Relaxed point defects in Cs2Ti2O5 (C2/m)

Each is one defect in a periodic cell, named by the atoms that it adds and removes. Nearby atoms may have rearranged, and its site needn't be the most stable one. Unless it was free, the lattice is the bulk crystal's, which may come from another functional.

Ti in place of one Cs atom (Cs11O30Ti13, charge +2, atomic moments summing to 0.9 μB), loosely relaxed in r2SCAN:
54
Lattice="-4.2896 5.7703 -7.3344 -4.2896 -5.7703 -7.3344 -11.405 0 0.0853" pbc="T T T"
O -19.004 -0.001 -13.332
Ti -14.866 0.005 -11.872
Ti -7.46 -0.002 -11.72
Ti -13.218 -1.99 -11.456
Ti -13.218 1.982 -11.458
O -7.169 -1.871 -11.156
O -16.763 0 -11.169
O -7.171 1.868 -11.155
O -11.338 -1.897 -11.066
O -9.24 -0.003 -11.065
O -11.336 1.892 -11.068
O -13.037 -0.002 -10.966
O -14.868 -1.757 -10.555
O -14.871 1.754 -10.554
Ti -11.017 -0.002 -10.495
Ti -16.785 -1.944 -10.293
Ti -16.788 1.94 -10.291
O -11.095 -3.739 -8.84
O -11.018 -0.002 -8.785
O -11.096 3.733 -8.839
O -5.571 -1.813 -8.686
O -5.574 1.807 -8.684
Cs -8.62 -1.896 -8.487
Cs -8.622 1.89 -8.488
Cs -14.099 -3.924 -8.306
Cs -14.103 3.918 -8.307
Cs -14.138 -0.002 -8.1
Cs -5.631 -3.835 -6.398
Cs -5.633 3.831 -6.397
Cs -11.438 -1.996 -6.293
Cs -5.711 -0.002 -6.286
Cs -11.438 1.993 -6.293
O -8.94 -0.002 -6.087
O -14.545 -1.976 -5.904
O -14.545 1.973 -5.904
O -9.683 -4.352 -5.672
O -9.682 4.353 -5.664
Ti -8.949 -0.003 -4.371
Ti -3.163 -1.932 -4.274
Ti -3.162 1.93 -4.274
O -8.67 -1.948 -3.989
O -8.67 1.942 -3.989
O -2.869 -0.001 -3.851
O -4.962 -1.933 -3.719
O -10.692 -0.002 -3.709
O -4.962 1.93 -3.719
O -7.104 -0.002 -3.588
O -12.695 -1.964 -3.421
O -12.693 1.961 -3.423
Ti -6.75 -1.925 -3.205
Ti -6.749 1.919 -3.205
Ti -12.444 -0.002 -2.996
O -1.01 -0.001 -1.367
Cs -4.649 -0.004 -0.948
